Relaxed point defects in GeSe (Fm-3m)

Each is one defect in a periodic cell, named by the atoms that it adds and removes. Nearby atoms may have rearranged, and its site needn't be the most stable one. Unless it was free, the lattice is the bulk crystal's, which may come from another functional.

As in place of one Se atom (AsGe27Se26, charge -1), relaxed in r2SCAN:
54
Lattice="-8.429 0 8.429 0 8.429 8.429 -8.429 8.429 0" pbc="T T T"
Ge -2.947 5.629 2.7
Se -2.673 2.79 2.936
Se -5.488 5.574 2.933
Se -8.304 8.425 2.927
Ge -2.927 2.833 5.506
Ge -5.729 5.629 5.486
Ge -8.543 8.478 5.487
Se -5.483 2.789 5.749
Se -8.306 5.596 5.739
Se -2.682 5.596 5.737
Se -11.111 8.411 5.736
Se -5.493 8.41 5.741
Se -8.304 11.219 5.733
Ge -8.557 5.645 8.304
Ge -2.941 5.628 8.315
Ge -11.371 8.477 8.317
Ge -5.736 8.48 8.319
Ge -8.545 11.262 8.316
Ge -2.942 11.264 8.321
Ge -5.738 14.058 8.32
Ge -5.76 2.835 8.379
Se -8.319 2.787 8.532
Se -11.11 5.596 8.544
Se -5.495 5.575 8.543
Se -13.922 8.425 8.547
Se -8.3 8.415 8.549
Se -2.681 8.408 8.544
Se -11.114 11.218 8.545
Se -8.299 14.02 8.55
Se -5.494 11.214 8.559
Ge -8.486 2.835 11.101
Ge -5.751 5.482 11.113
Ge -8.541 8.48 11.124
Ge -2.946 8.48 11.134
Ge -14.167 8.598 11.123
Ge -11.448 11.266 11.137
Ge -8.542 14.058 11.122
Ge -5.7 11.247 11.16
As -13.975 11.235 11.303
Se -8.308 5.575 11.356
Se -11.108 8.41 11.357
Se -5.485 8.432 11.365
Se -8.292 11.215 11.355
Se -11.109 14.023 11.357
Ge -14.151 11.266 13.84
Ge -8.546 5.628 13.918
Ge -11.362 8.465 13.927
Ge -5.724 8.481 13.914
Ge -8.538 11.264 13.919
Ge -11.364 14.067 13.925
Se -8.306 8.408 14.168
Se -11.116 11.219 14.162
Se -13.922 14.023 14.169
Ge -8.557 8.459 16.732

One interstitial H atom (Ge27HSe27, charge +1), relaxed in r2SCAN:
55
Lattice="-8.429 0 8.429 0 8.429 8.429 -8.429 8.429 0" pbc="T T T"
Ge -5.5 5.535 0.079
Ge -8.331 8.409 0.096
Se -2.95 2.86 2.681
Se -5.752 5.561 2.681
Se -8.562 8.453 2.684
Ge -5.482 2.833 2.944
Ge -8.347 5.539 2.926
Ge -11.11 8.438 2.908
Ge -8.393 11.122 2.922
Ge -5.472 8.247 2.952
Se -5.756 2.858 5.488
Se -8.562 5.615 5.487
Se -2.935 5.654 5.497
Se -5.754 8.449 5.496
Se -11.367 8.46 5.498
Se -8.571 11.227 5.493
Ge -8.342 2.789 5.722
Ge -11.128 5.57 5.727
Ge -13.946 8.435 5.744
Ge -8.351 8.401 5.73
Ge -2.702 8.381 5.722
Ge -11.132 11.181 5.723
Ge -5.514 11.192 5.711
Ge -8.351 14.037 5.725
Ge -5.513 5.592 5.756
Se -8.573 2.84 8.288
Se -11.379 5.616 8.303
Se -5.745 5.655 8.317
Se -14.179 8.45 8.304
Se -2.945 8.422 8.294
Se -8.568 8.453 8.297
Se -11.373 11.225 8.293
Se -5.753 11.265 8.279
Se -8.57 14.082 8.289
Ge -11.131 2.789 8.512
Ge -8.308 5.598 8.546
Ge -11.121 8.401 8.504
Ge -5.501 8.35 8.472
Ge -13.931 11.126 8.464
Ge -8.318 11.213 8.535
Ge -11.127 14.038 8.499
Se -8.549 5.655 11.121
Se -11.367 8.45 11.108
Se -5.766 8.421 11.101
Se -14.237 10.976 11.06
Se -8.586 11.267 11.113
H -14.192 12.67 11.097
Se -11.373 14.145 11.121
Ge -11.098 5.595 11.341
Ge -11.145 11.194 11.34
Ge -8.382 8.349 11.355
Ge -13.844 14.357 11.44
Se -8.569 8.423 13.922
Se -11.377 11.256 13.914
Se -14.171 14.144 13.918

One interstitial H atom (Ge27HSe27, charge -1), loosely relaxed in r2SCAN:
55
Lattice="-8.429 0 8.429 0 8.429 8.429 -8.429 8.429 0" pbc="T T T"
Ge -2.431 2.772 0.38
H -1.19 2.695 1.629
Se -5.778 5.675 2.695
Se -8.566 8.427 2.676
Ge -8.337 5.606 2.897
Ge -5.517 8.441 2.924
Ge -8.299 11.209 2.931
Ge -5.649 2.834 2.989
Se -3.193 2.877 2.961
Ge -2.729 5.595 2.987
Ge -11.147 8.403 2.97
Se -5.709 2.876 5.532
Se -8.548 5.674 5.465
Se -2.936 5.695 5.549
Se -11.366 8.434 5.54
Se -5.734 8.462 5.509
Se -8.57 11.274 5.508
Ge -8.247 2.833 5.596
Ge -5.492 5.648 5.742
Ge -13.927 8.431 5.735
Ge -8.31 8.439 5.717
Ge -11.108 5.595 5.773
Ge -11.128 11.229 5.755
Se -8.278 2.876 8.061
Se -5.692 5.694 8.307
Se -14.129 8.437 8.306
Se -8.52 8.44 8.28
Se -5.677 11.276 8.318
Se -8.514 14.139 8.278
Se -11.313 5.684 8.357
Se -2.884 8.469 8.358
Se -11.317 11.309 8.352
Ge -8.247 5.593 8.502
Ge -16.692 8.403 8.515
Ge -13.906 11.229 8.536
Ge -8.297 11.211 8.456
Ge -13.892 5.594 8.555
Ge -11.101 8.393 8.562
Ge -5.47 8.458 8.559
Ge -11.092 14.067 8.568
Se -8.634 11.255 11.039
Se -8.577 5.614 11.093
Se -11.39 8.439 11.15
Se -5.78 8.443 11.127
Se -14.154 11.274 11.103
Se -11.391 14.14 11.154
Ge -8.34 8.41 11.323
Ge -11.21 11.21 11.368
Ge -13.947 14.069 11.355
Se -8.546 8.442 13.892
Se -14.164 14.124 13.935
Se -11.355 11.276 13.993
Ge -16.735 14.07 14.143
Ge -11.104 8.457 14.196
Ge -13.91 11.244 14.185

One interstitial H atom (Ge27HSe27, atomic moments summing to 0.6 μB), loosely relaxed in r2SCAN:
55
Lattice="-8.429 0 8.429 0 8.429 8.429 -8.429 8.429 0" pbc="T T T"
Ge -2.687 2.807 0.12
Se -3.001 2.839 2.7
Se -5.752 5.638 2.669
Se -8.565 8.491 2.678
Ge -5.544 2.779 2.896
Ge -8.316 5.526 2.918
Ge -5.47 8.342 2.898
Ge -11.179 8.473 2.93
Ge -7.963 10.85 3.281
Se -5.773 2.83 5.468
Se -8.572 5.635 5.49
Se -2.948 5.683 5.493
Se -5.76 8.425 5.482
Se -11.38 8.466 5.503
Se -8.651 11.238 5.629
Ge -8.337 2.781 5.694
Ge -11.137 5.611 5.734
Ge -5.515 5.638 5.718
Ge -13.946 8.418 5.715
Ge -2.713 8.402 5.732
Ge -11.21 11.226 5.749
Ge -5.51 11.235 5.729
Ge -8.335 8.345 5.765
Se -8.542 2.839 8.244
Se -11.367 5.668 8.303
Se -5.748 5.685 8.295
Se -14.168 8.469 8.292
Se -8.556 8.46 8.319
Se -2.937 8.459 8.304
Se -11.366 11.275 8.305
Se -5.728 11.288 8.265
Se -8.557 14.123 8.3
Ge -13.929 5.614 8.523
Ge -8.308 5.645 8.546
Ge -11.125 8.429 8.536
Ge -5.501 8.408 8.521
Ge -16.733 8.476 8.486
Ge -13.915 11.23 8.453
Ge -8.297 11.271 8.527
Ge -11.12 14.074 8.542
H -8.937 3.177 10.74
Se -14.039 11.244 11.022
Se -8.547 5.777 11.122
Se -5.746 8.428 11.098
Se -11.351 8.462 11.115
Se -8.586 11.361 11.084
Se -11.37 14.122 11.114
Ge -8.327 8.356 11.336
Ge -13.93 14.07 11.334
Ge -11.117 5.638 11.356
Ge -11.138 11.267 11.367
Se -8.573 8.425 13.926
Se -11.407 11.285 13.943
Se -14.187 14.088 13.912
Ge -16.756 14.071 14.162
